Relaxed structures from a DFT study of the gas-phase ligand exchange IrF6 + AlCl3 → IrClF5 + AlCl2F

They can include metastable forms and fragments. Learned potentials proposed many of the starting structures.

A free molecule (6 F and 1 Ir atoms, quartet), relaxed in ωB97X-D3(BJ):
7
pbc="F F F"
Ir 0 0 0
F 1.497 -0.652 0.833
F 1.043 1.154 -0.969
F 0.18 -1.265 -1.314
F -0.182 1.265 1.314
F -1.042 -1.154 0.969
F -1.496 0.652 -0.832

A free molecule (1 Cl, 5 F and 1 Ir atoms, quartet), relaxed in ωB97X-D3(BJ):
7
pbc="F F F"
Ir 0.005 -0.003 0.021
Cl -0.463 0.339 -2.095
F -0.441 1.731 0.448
F -1.725 -0.531 0.365
F 1.755 0.51 -0.233
F 0.47 -1.753 -0.314
F 0.399 -0.292 1.809

The products' complex (1 Al, 3 Cl, 6 F and 1 Ir atoms, quartet), relaxed in ωB97X-D3(BJ):
11
pbc="F F F"
Ir -1.427 -0.075 -0.183
F -2.782 1.167 -0.42
F 0.205 1.149 -0.202
F 2.295 -0.44 -1.495
F -2.765 -1.351 -0.241
F 0.192 -1.27 -0.037
F -1.14 -0.186 -2
Al 1.574 -0.03 -0.078
Cl -1.45 0.092 1.995
Cl 2.971 1.586 0.76
Cl 2.326 -0.639 1.901

The reactants' complex (1 Al, 3 Cl, 6 F and 1 Ir atoms, quartet), relaxed in ωB97X-D3(BJ):
11
pbc="F F F"
Ir 1.348 0.509 -0.03
F 2.901 0.369 0.955
F 2.344 1.486 -1.242
F 1.664 -1.06 -0.919
F 0.81 2.009 0.859
F 0.105 -0.535 1.142
F -0.451 0.526 -0.955
Al -1.506 -0.426 0.19
Cl -2.643 0.724 1.49
Cl -1.651 -2.616 0.026
Cl -2.921 -0.986 -1.516
